Ti5Si3O (P63/mcm)

The starting structure is a guess, made by putting other elements into another crystal's structure, and relaxing or resizing it with learned potentials.

Method
The geometry is from r2SCAN (our DFT code, 500 eV cutoff) under symmetry constraints. Values from PBEsol (our DFT code), the machine-learned potential MACE-MPA-0 and the hybrid HSE06 (our DFT code) follow a separate relaxation.

Computing times, on virtual CPUs of a shared AMD EPYC server
Method | k-points | One run
r2SCAN (our DFT code) | 5×5×6 | 47 s on 1 CPU
r2SCAN (VASP) | 5×5×6 | not given
PBEsol (our DFT code) | 5×5×6 | 30 s on 1 CPU
MS-B86bl (VASP) | 5×5×6 | not given
r2SCAN+D3(BJ)-ATM (our DFT code) | 5×5×6 | 23 s on 1 CPU
HSE06 (our DFT code) | 5×5×6 | 36 s on 8 CPUs
MACE-MPA-0 | n/a | under 1 s on 1 CPU
PBEsol+DMFT (w2dynamics) | 6×6×6 | not given
One run is the wall time to compute the 18-atom cell from scratch, at fixed geometry with those k-points, plus any analysis of its bands, orbitals and charges, which differs between methods. DMFT's k-points and times are for primitive cells, which can have fewer atoms, and one run covers its bands and all the iterations of its loop.

HSE06 tends to make a metal's bands too wide and its moments too large, so a GGA is often nearer to measurement. The density of states is a broadened average over interpolated bands, and can be 20% or more from the value at the Fermi level itself. The k-mesh alone can make changes of about 3% in the density of states, so its trend here is hardly resolved.

Structure
data_Ti5Si3O
_symmetry_space_group_name_H-M 'P63/mcm'
_symmetry_Int_Tables_number 193
_cell_length_a 7.407
_cell_length_b 7.407
_cell_length_c 5.123
_cell_angle_alpha 90
_cell_angle_beta 90
_cell_angle_gamma 120
loop_
_atom_site_label
_atom_site_fract_x
_atom_site_fract_y
_atom_site_fract_z
O1 0 0 0
Si1 0 0.5924 0.25
Ti1 0.3333 0.6667 0
Ti2 0 0.2373 0.25

Properties
Formation energy (eV/atom): r2SCAN gives −1.321, PBEsol gives −1.336, MACE-MPA-0 gives −1.240, HSE06 gives −1.316
Bulk modulus (GPa): PBEsol gives 175, MACE-MPA-0 gives 173, HSE06 gives 181
Density of states within 0.4 eV of E_F (states/eV per atom): r2SCAN gives 0.50, PBEsol gives 0.54, HSE06 gives 0.36
Shear modulus (GPa): PBEsol gives 126, MACE-MPA-0 gives 87, HSE06 gives 130

Stability
At 0 K, PBEsol finds no imaginary vibration at the zone centre.